Relaxed structures from a DFT study of the hcp Ru(0001) / about 10 Å of melt-quenched TaN / hcp Ru(0001) junction

They can include metastable forms and reference structures, such as a clean host or a free molecule. Learned potentials proposed many of the starting structures, and made any amorphous part.

One of the parted halves (N25Ru60Ta24), relaxed in r2SCAN with the first 24 atoms held:
109
Lattice="9.3681 0 0 -4.6841 8.113 0 0 0 43" pbc="T T F"
Ru 2.556 0.912 33.918
Ru 7.24 0.912 33.918
Ru 0.214 2.264 33.918
Ru 4.898 2.264 33.918
Ru 2.556 3.616 33.918
Ru 7.24 3.616 33.918
Ru 0.214 4.969 33.918
Ru 4.898 4.969 33.918
Ru -2.128 6.321 33.918
Ru 2.556 6.321 33.918
Ru 0.214 7.673 33.918
Ru 4.898 7.673 33.918
Ru 4.118 0.912 36.049
Ru 8.802 0.912 36.049
Ru 1.776 2.264 36.049
Ru 6.46 2.264 36.049
Ru -0.567 3.616 36.049
Ru 4.118 3.616 36.049
Ru 1.776 4.968 36.049
Ru 6.46 4.968 36.049
Ru -0.567 6.321 36.049
Ru 4.118 6.321 36.049
Ru -2.909 7.673 36.049
Ru 1.776 7.673 36.049
N 2.418 1.844 18.91
Ta -3.121 5.938 19.001
N -1.206 5.329 19.211
N 7.549 2.261 19.339
N 4.848 4.452 19.387
N 4.775 7.418 19.39
N 1.114 7.991 19.604
Ta 0.51 6.105 19.68
Ta 3.08 3.328 19.88
Ta 1.692 0.532 20.091
N 1.388 4.369 20.075
Ta 7.878 0.343 20.206
Ta -0.484 3.349 20.274
Ta 6.035 3.121 20.415
N 4.424 2.138 20.935
Ta 4.585 5.975 21.128
N 2.603 6.587 21.113
N 0.134 1.553 21.209
Ta 4.965 0.246 21.368
N -1.822 3.929 21.637
N 2.913 0.146 21.768
N 6.834 1.156 21.911
N 3.694 4.321 22.111
Ta 1.739 5.086 22.295
Ta -1.236 6.118 22.482
Ta 3.367 2.393 22.718
Ta 0.949 0.152 22.751
N -3.458 6.24 22.751
Ta -0.837 2.49 22.977
Ta 5.885 4.232 23.022
N 0.672 6.954 22.964
Ta 2.646 7.644 23.012
N 0.02 4.341 23.358
N 1.568 1.965 23.686
N 8.744 0.59 23.991
N 4.347 1.188 24.07
N 6.974 2.944 24.334
N -1.488 6.809 24.478
N 4.665 4.764 24.651
Ta 1.187 3.5 25.049
Ta -1.26 4.686 25.141
Ta 0.496 7.554 25.068
Ta -3.441 6.284 25.174
Ta 2.631 0.788 25.265
Ta 5.029 2.74 25.289
Ta 2.958 5.589 25.348
Ta 7.623 1.216 25.499
N 0.794 5.538 25.634
N 2.996 2.927 25.848
Ru 4.169 0.861 27.492
Ru 1.789 2.265 27.465
Ru -0.566 3.571 27.486
Ru 1.685 4.986 27.546
Ru 6.462 4.969 27.511
Ru -0.552 6.281 27.512
Ru 4.199 6.354 27.52
Ru -2.968 7.674 27.491
Ru 1.818 7.693 27.485
Ru -0.493 0.92 27.628
Ru 6.403 2.311 27.61
Ru 4.077 3.644 27.596
Ru 2.569 0.911 29.648
Ru 4.904 4.979 29.65
Ru -2.12 6.33 29.612
Ru 0.23 7.671 29.628
Ru 7.249 0.898 29.659
Ru 0.229 2.267 29.699
Ru 4.872 2.264 29.676
Ru 2.533 3.612 29.687
Ru 7.251 3.625 29.665
Ru 0.187 4.962 29.675
Ru 2.565 6.317 29.656
Ru 4.901 7.666 29.725
Ru 4.125 0.898 31.789
Ru 8.803 0.914 31.795
Ru 1.784 2.259 31.793
Ru 6.46 2.265 31.782
Ru -0.572 3.613 31.795
Ru 4.112 3.618 31.794
Ru 1.774 4.97 31.783
Ru 6.461 4.969 31.78
Ru -0.567 6.326 31.782
Ru 4.112 6.318 31.796
Ru -2.893 7.668 31.78
Ru 1.773 7.67 31.783

One of the parted halves (N8Ru60Ta9), relaxed in r2SCAN with the first 24 atoms held:
77
Lattice="9.3681 0 0 -4.6841 8.113 0 0 0 43" pbc="T T F"
Ru 3.123 0 6.5
Ru 7.807 0 6.5
Ru 0.781 1.352 6.5
Ru 5.465 1.352 6.5
Ru -1.561 2.704 6.5
Ru 3.123 2.704 6.5
Ru 0.781 4.057 6.5
Ru 5.465 4.057 6.5
Ru -1.561 5.409 6.5
Ru 3.123 5.409 6.5
Ru -3.903 6.761 6.5
Ru 0.781 6.761 6.5
Ru 0 0 8.631
Ru 4.684 0 8.631
Ru 2.342 1.352 8.631
Ru 7.026 1.352 8.631
Ru 0 2.704 8.631
Ru 4.684 2.704 8.631
Ru -2.342 4.057 8.631
Ru 2.342 4.057 8.631
Ru 0 5.409 8.631
Ru 4.684 5.409 8.631
Ru -2.342 6.761 8.631
Ru 2.342 6.761 8.631
Ru 5.453 1.346 10.772
Ru 0.779 1.364 10.762
Ru 3.122 2.706 10.759
Ru 7.798 2.705 10.759
Ru 0.774 4.063 10.775
Ru 5.457 4.061 10.77
Ru -1.555 5.41 10.761
Ru 3.115 5.405 10.764
Ru 5.469 6.75 10.769
Ru 0.772 6.765 10.768
Ru -1.564 8.108 10.771
Ru 3.126 8.105 10.761
Ru -4.655 8.112 12.843
Ru 7.018 1.34 12.851
Ru 2.347 1.358 12.876
Ru -0.02 2.725 12.867
Ru 4.69 2.711 12.879
Ru 2.328 4.047 12.887
Ru 7.016 4.07 12.879
Ru 0.017 5.42 12.904
Ru 4.654 5.417 12.883
Ru -2.337 6.74 12.895
Ru 2.33 6.751 12.887
Ru -0.02 8.099 12.898
Ru 7.859 0 14.926
Ru 0.778 1.388 14.96
Ru 5.482 1.358 15.009
Ru 3.144 2.689 14.972
Ru 7.73 2.691 14.955
Ru 5.464 4.071 14.999
Ru -1.538 5.393 15.023
Ru 3.073 5.399 15.031
Ru 0.791 4.026 15.112
Ru 5.463 6.706 15.059
Ru 0.799 6.82 15.105
Ru -1.695 8.094 15.069
Ta 0.754 0.222 17.233
Ta 7.061 0.287 17.219
Ta 4.154 0.372 17.24
Ta -0.63 2.848 17.32
Ta 2.381 3 17.428
Ta 5.594 3.003 17.412
Ta 0.687 5.62 17.434
Ta -2.245 5.893 17.417
Ta 3.988 5.692 17.459
N 7.114 2.019 18.147
N -0.871 4.524 18.134
N 0.951 1.933 18.205
N 3.999 2.146 18.171
N 2.355 4.825 18.22
N 5.589 4.812 18.204
N 3.877 7.499 18.154
N -0.721 6.925 18.276

One of the parted halves (N24Ru60Ta23), relaxed in r2SCAN with the first 24 atoms held:
107
Lattice="9.3681 0 0 -4.6841 8.113 0 0 0 43" pbc="T T F"
Ru 1.206 0.635 34.056
Ru 5.89 0.635 34.056
Ru -1.136 1.987 34.056
Ru 3.548 1.987 34.056
Ru 1.206 3.34 34.056
Ru 5.89 3.34 34.056
Ru -1.136 4.692 34.056
Ru 3.548 4.692 34.056
Ru -3.478 6.044 34.056
Ru 1.206 6.044 34.056
Ru -1.136 7.396 34.056
Ru 3.548 7.396 34.056
Ru 2.768 0.635 36.187
Ru 7.452 0.635 36.187
Ru 0.425 1.987 36.187
Ru 5.11 1.987 36.187
Ru -1.917 3.34 36.187
Ru 2.768 3.34 36.187
Ru 0.425 4.692 36.187
Ru 5.11 4.692 36.187
Ru -1.917 6.044 36.187
Ru 2.768 6.044 36.187
Ru -4.259 7.396 36.187
Ru 0.425 7.396 36.187
N 1.368 1.626 19.042
N -2.31 4.199 19.351
N 3.232 7.936 19.677
N 4.837 1.401 19.788
Ta 2.871 2.245 20.011
Ta 1.319 7.76 19.986
Ta 0.132 0.797 20.229
Ta 5.614 3.286 20.164
Ta -1.084 5.414 20.205
N 3.828 4.217 20.345
Ta 1.734 4.762 20.356
N -3.651 7.518 21.248
N -0.73 7.193 21.288
N -0.018 4.448 21.424
Ta 3.981 6.304 21.409
N 1.973 6.442 21.41
N -0.352 1.785 21.892
N 2.62 1.838 21.936
N 5.806 2.64 21.991
Ta 4.537 0.868 22.074
Ta -2.431 6.438 22.523
Ta 1.045 3.204 22.604
N 5.343 5.171 22.595
Ta 3.994 3.536 22.728
Ta 0.488 6.212 22.841
Ta 7.281 1.57 22.881
N 3.698 7.36 23.115
Ta 0.682 0.388 23.248
N 5.906 0.01 23.419
N 4.342 1.914 24.046
N 0.6 4.603 24.077
N 7.523 3.049 24.22
N -1.146 6.62 24.241
N 0.969 2.073 24.372
Ta 4.546 5.837 24.417
N 3.616 4.063 24.79
Ta 2.573 7.614 24.944
Ta 4.581 0.188 25.145
Ta 2.686 2.254 25.349
Ta -1.123 4.716 25.308
Ta 5.667 3.14 25.369
N 4.724 7.78 25.397
Ta 1.936 5.034 25.528
N 6.127 5.132 25.496
Ta -2.658 7.194 25.543
Ta -0.738 1.752 25.551
N 6.385 1.217 25.957
Ru 5.035 1.915 27.528
Ru 5.157 4.78 27.513
Ru 2.767 0.637 27.623
Ru 0.393 4.666 27.645
Ru 0.447 7.338 27.617
Ru 7.392 0.64 27.705
Ru -1.869 3.369 27.66
Ru 2.728 3.364 27.75
Ru 2.789 6.081 27.711
Ru 5.018 7.484 27.68
Ru 0.511 2.034 27.766
Ru -1.885 6.064 27.775
Ru 5.876 3.34 29.744
Ru 1.218 0.633 29.78
Ru 5.88 0.63 29.806
Ru -1.126 1.998 29.806
Ru 3.563 1.995 29.809
Ru -1.136 4.671 29.837
Ru 3.594 4.704 29.788
Ru 1.224 6.041 29.814
Ru -3.494 6.052 29.779
Ru -1.094 7.401 29.779
Ru 3.546 7.397 29.842
Ru 1.22 3.358 29.865
Ru 2.773 0.633 31.916
Ru 7.45 0.642 31.929
Ru 0.427 1.982 31.932
Ru 5.114 1.991 31.911
Ru -1.928 3.338 31.925
Ru 2.785 3.345 31.939
Ru 0.423 4.699 31.93
Ru 5.12 4.687 31.919
Ru -1.92 6.049 31.926
Ru 2.772 6.039 31.934
Ru -4.252 7.396 31.92
Ru 0.426 7.396 31.934
